Relaxed surfaces of BiHf7O16 (P1)

Miller indices refer to the conventional cell with roughly a = 14.4 Å, b = 7.4 Å, c = 7.3 Å, alpha = 58.7°, beta = 60.8°, gamma = 60.5°. A slab's termination, or an adsorbate's site, needn't be the most stable one. Unless it was free, the lattice is the bulk crystal's, which may come from another functional.

A (211) slab (4 Bi, 28 Hf and 64 O atoms), relaxed in r2SCAN with the first 42 atoms held:
96
Lattice="7.2023 0 0 -0.0082 12.8261 0 0 0 26.1491" pbc="T T F"
O 4.421 5.122 10.881
O 0.825 11.623 10.857
Hf 1.063 9.32 11.298
Hf 4.63 2.935 11.366
Hf 6.302 6.035 11.385
Hf 2.712 12.443 11.417
Hf 6.434 0.018 11.502
Hf 2.808 6.395 11.474
Hf 0.899 3.137 11.604
O 1.101 5.268 11.605
Hf 4.54 9.541 11.583
O 4.722 11.745 11.625
O 2.685 10.372 12.034
O 1.054 1.124 12.138
O 4.73 7.464 12.087
O 6.239 3.969 12.231
O 6.549 9.733 12.306
O 2.898 3.265 12.399
O 5.258 1.407 12.673
O 1.666 7.765 12.702
O 2.955 0.118 13.447
O 3.429 5.731 13.458
O 6.498 6.306 13.506
O 7.042 12.15 13.455
O 0.847 3.182 13.833
O 4.557 9.437 13.769
Hf 4.623 7.342 14.226
Hf 1.042 0.913 14.27
Hf 2.72 4.089 14.391
Hf 6.313 10.451 14.352
Bi 6.448 4.383 14.533
Bi 2.81 10.751 14.497
Hf 4.519 1.105 14.576
O 4.7 3.286 14.558
Hf 0.898 7.539 14.579
O 0.951 9.584 14.584
O 1.11 5.465 15.131
O 4.824 11.949 15.147
O 2.653 2.017 15.221
O 6.548 1.372 15.298
O 2.918 7.677 15.332
O 6.195 8.266 15.259
O 2.884 4.35 7.532
O 6.496 10.771 7.542
O 7.076 3.388 7.583
O 3.502 9.791 7.586
O 4.766 0.658 7.664
O 1.166 7.081 7.674
O 0.831 0.685 8.054
O 4.453 7.071 8.067
Hf 1.043 4.846 8.339
Hf 4.645 11.289 8.333
Bi 2.924 1.829 8.442
Hf 2.748 8.142 8.439
Bi 6.537 8.285 8.397
Hf 6.322 1.746 8.456
Hf 4.289 5.153 8.746
Hf 0.689 11.61 8.749
O 4.692 3.115 9.195
O 1.118 9.552 9.19
O 6.434 5.47 9.319
O 2.837 11.935 9.276
O 2.55 5.993 9.485
O 6.139 12.442 9.491
O 1.569 3.381 9.723
O 5.174 9.809 9.718
O 6.525 1.962 10.516
O 7.086 7.724 10.538
O 2.938 8.313 10.508
O 3.444 1.329 10.565
O 5.174 5.76 15.621
O 1.569 12.201 15.61
O 7.075 3.685 16.446
O 2.983 4.325 16.408
O 3.529 10.055 16.418
O 6.574 10.664 16.376
O 4.477 1.091 16.8
O 0.871 7.491 16.82
Hf 6.351 1.903 17.285
Hf 2.909 2.514 17.348
Hf 2.75 8.294 17.307
Hf 1.09 5.251 17.424
Hf 6.487 8.881 17.351
Hf 4.705 11.661 17.381
O 1.195 1.29 17.461
O 4.778 7.687 17.52
Hf 4.675 5.472 17.564
Hf 1.073 11.862 17.552
O 4.809 3.323 18.004
O 1.213 9.74 17.991
O 2.798 6.318 18.118
O 6.415 12.723 18.07
O 2.927 12.08 18.207
O 6.527 5.676 18.255
O 1.717 3.679 18.5
O 5.324 10.109 18.493

A (010) slab (4 Bi, 28 Hf and 64 O atoms), relaxed in r2SCAN with the first 40 atoms held:
96
Lattice="7.3248 0 0 -0.3229 12.5703 0 0 0 26.124" pbc="T T F"
O 4.738 2.4 10.876
O 0.893 8.667 11.011
Hf 2.91 3.614 11.339
Hf 6.365 9.921 11.3
Hf 6.476 3.602 11.443
Hf 2.57 9.887 11.44
Hf 5.062 0.359 11.494
Hf 1.222 6.664 11.497
Hf 1.243 0.298 11.578
Hf 4.768 6.573 11.621
O 6.74 5.68 11.658
O 2.915 12.029 11.653
O 6.891 1.502 12.137
O 3.071 7.706 12.178
O 0.711 10.887 12.204
O 4.584 4.497 12.267
O 2.338 1.998 12.401
O 5.83 8.281 12.415
O 5.378 11.262 12.492
O 1.823 4.908 12.657
O 4.736 1.178 13.467
O 6.73 3.624 13.526
O 0.907 7.364 13.527
O 2.719 9.835 13.503
O 4.756 6.482 13.844
O 1.151 0.253 13.859
Hf 6.68 1.521 14.277
Hf 2.873 7.831 14.298
Hf 2.901 1.381 14.379
Hf 6.424 7.706 14.398
Hf 5.047 4.517 14.487
O 6.832 9.733 14.542
Hf 1.182 10.812 14.512
Bi 4.78 10.773 14.55
O 3.247 3.554 14.561
Bi 1.307 4.478 14.608
O 1.069 2.4 15.226
O 6.897 5.567 15.158
O 2.915 11.982 15.157
O 4.569 8.486 15.357
O 2.594 1.505 7.467
O 6.095 7.81 7.479
O 4.434 5.368 7.65
O 0.613 11.611 7.614
O 1.066 4.53 7.736
O 4.554 10.79 7.723
O 6.889 1.457 8.221
O 3.044 7.759 8.23
Hf 6.231 5.968 8.4
Bi 0.986 8.862 8.39
Hf 2.415 12.245 8.377
Hf 1.242 2.599 8.517
Bi 4.83 2.562 8.494
Hf 2.643 5.638 8.505
Hf 4.722 8.88 8.527
Hf 6.147 11.926 8.462
O 6.522 9.878 9.248
O 4.604 0.328 9.28
O 3.021 3.609 9.254
O 0.785 6.68 9.284
O 6.005 4.207 9.476
O 2.121 10.472 9.478
O 1.81 0.817 9.746
O 5.302 7.112 9.777
O 0.929 3.304 10.523
O 4.386 9.596 10.538
O 6.458 12.089 10.492
O 2.931 5.763 10.559
O 5.904 12.389 15.333
O 2.435 6.14 15.385
O 5.576 2.732 15.599
O 1.807 9.053 15.651
O 3.242 1.541 16.409
O 4.753 5.341 16.408
O 6.824 7.799 16.433
O 0.863 11.592 16.427
O 1.259 4.397 16.827
O 4.686 10.661 16.771
Hf 6.342 11.896 17.344
O 7.105 1.391 17.437
Hf 1.691 2.326 17.419
Hf 2.918 5.623 17.363
Hf 6.684 5.65 17.444
Hf 5.219 8.564 17.437
Hf 5.142 2.403 17.528
Hf 2.789 11.96 17.464
O 3.282 7.713 17.564
Hf 1.344 8.657 17.564
O 4.93 0.343 18.072
O 3.321 3.582 18.075
O 1.142 6.614 18.119
O 6.751 9.889 18.083
O 6.251 3.88 18.256
O 2.363 10.211 18.304
O 2.107 0.705 18.533
O 5.629 6.942 18.527

A (001) slab (4 Bi, 28 Hf and 64 O atoms), relaxed in r2SCAN with the first 40 atoms held:
96
Lattice="7.3627 0 0 -0.3133 12.5437 0 0 0 26.9452" pbc="T T F"
O 0.01 1.147 11.332
O 2.579 4.477 11.275
O 6.055 10.798 11.291
O 3.488 7.488 11.519
O 3.539 0.939 11.661
O 7.016 7.316 11.725
Hf 5.583 0.068 12.112
Hf 3.675 3.046 12.213
Hf 1.747 6.325 12.159
Hf -0.208 9.339 12.221
Hf 1.678 0.166 12.279
Hf 5.153 6.462 12.312
Hf 7.093 3.185 12.404
O 5.334 4.417 12.415
Hf 3.217 9.425 12.397
O 1.489 10.7 12.404
O 1.65 2.306 12.918
O 5.125 8.747 12.936
O 5.445 1.953 13.001
O 0.609 4.95 13.042
O 1.581 8.238 13.116
O 4.134 11.28 13.166
O 6.942 12.358 13.449
O 3.386 5.979 13.497
O 2.534 0.375 14.233
O 5.971 6.794 14.159
O 3.553 3.302 14.308
O 7.065 9.66 14.333
O 7.119 2.916 14.617
O 3.23 9.417 14.658
Hf 1.758 2.235 15.088
Hf 5.284 8.495 15.065
Bi 7.195 5.283 15.182
Bi 3.417 11.527 15.176
O 5.391 0.326 15.345
Hf 5.202 2.39 15.307
Hf 1.332 8.646 15.302
Hf 3.287 5.358 15.43
O 1.636 6.67 15.442
Hf 6.857 11.65 15.364
O 4.757 1.75 7.812
O 5.738 2.784 7.857
O 2.083 8.806 8.126
O -0.115 5.424 8.507
O 3.472 11.574 8.486
O -0.274 11.194 8.629
O 3.531 4.968 8.667
O 5.616 8.666 9.005
O 2.041 2.409 9.084
Bi 3.474 7.45 9.148
Bi 0.148 0.967 9.171
Hf 5.458 4.294 9.24
Hf 1.697 10.428 9.153
Hf 3.648 1.037 9.427
Hf 1.668 4.4 9.397
Hf 5.2 10.685 9.36
Hf 7.046 7.273 9.585
O 5.426 0.16 10.053
O 1.556 6.475 10.095
O 1.574 12.426 10.086
O 5.436 6.168 10.219
O 4.574 2.817 10.312
O 7.257 3.736 10.436
O 0.671 9.102 10.358
O 3.436 9.951 10.448
O 1.281 10.77 15.947
O 1.779 4.063 16.12
O 5.03 4.429 16.083
O 5.302 10.368 16.116
O 0.673 0.9 16.166
O 4.092 7.269 16.222
O 3.437 1.743 16.419
O 6.867 8.087 16.356
O 6.118 2.489 17.226
O 3.296 11.507 17.346
O 7.214 5.53 17.392
O 1.906 8.724 17.362
O 6.909 11.687 17.555
O 3.311 5.303 17.844
Hf 1.301 10.686 18.007
Hf -0.006 1.176 18.084
Hf 5.383 4.367 18.244
Hf 3.41 7.394 18.174
Hf 5.131 10.782 18.197
Hf 1.347 4.533 18.286
Hf 7.156 7.511 18.275
Hf 3.465 1.281 18.353
O 1.563 2.432 18.38
O 5.361 6.694 18.778
O 4.099 9.231 18.843
O 7.055 9.533 18.797
O 5.332 0.214 18.858
O 1.562 12.493 18.941
O 1.525 6.676 19.019
O 4.185 2.969 19.057
O 7.029 4.064 19.354

A (100) slab (2 Bi, 14 Hf and 32 O atoms), relaxed in r2SCAN with the first 20 atoms held:
48
Lattice="7.2023 0 0 -3.5625 6.4001 0 0 0 26.2174" pbc="T T F"
O 2.563 4.438 11.075
Hf 6.378 0.23 11.415
Hf 4.468 3.537 11.499
Hf 0.991 3.137 11.551
O -0.714 4.289 11.649
Hf 2.67 0.014 11.716
O 2.867 2.085 12.248
O -2.774 5.609 12.378
O 1.109 6.335 12.511
O -0.202 1.828 12.765
O 4.681 3.285 13.63
O 1.577 3.859 13.553
O 2.607 0.036 13.949
Bi 2.816 2.329 14.415
Hf 0.907 5.547 14.49
Hf -0.912 2.089 14.635
Hf -2.564 5.251 14.59
O 2.907 6.333 14.666
O -0.712 4.115 15.177
O 4.418 1.235 15.272
O -2.1 6.396 7.487
O 1.324 5.638 7.726
O -0.927 2.056 7.812
Bi -0.894 4.788 8.204
O 2.965 2.39 8.299
Hf 4.688 1.134 8.637
Hf 0.812 1.424 8.602
Hf 2.566 4.403 8.87
O 6.49 0.035 9.406
O 0.857 3.463 9.453
O 4.569 4.292 9.546
O -0.234 6.279 9.775
O 5.155 1.831 10.577
O 1.099 1.205 10.663
O 1.07 1.912 15.425
O 3.373 3.901 15.724
O 1.155 5.318 16.49
O -2.017 5.893 16.477
O -0.942 2.044 16.843
Hf 0.892 1.227 17.431
Hf 4.642 0.65 17.536
O 2.936 1.89 17.544
Hf -0.749 4.341 17.472
Hf 2.855 4.077 17.677
O 0.952 3.251 18.167
O 2.973 6.256 18.187
O 4.709 3.859 18.328
O -0.13 5.873 18.587
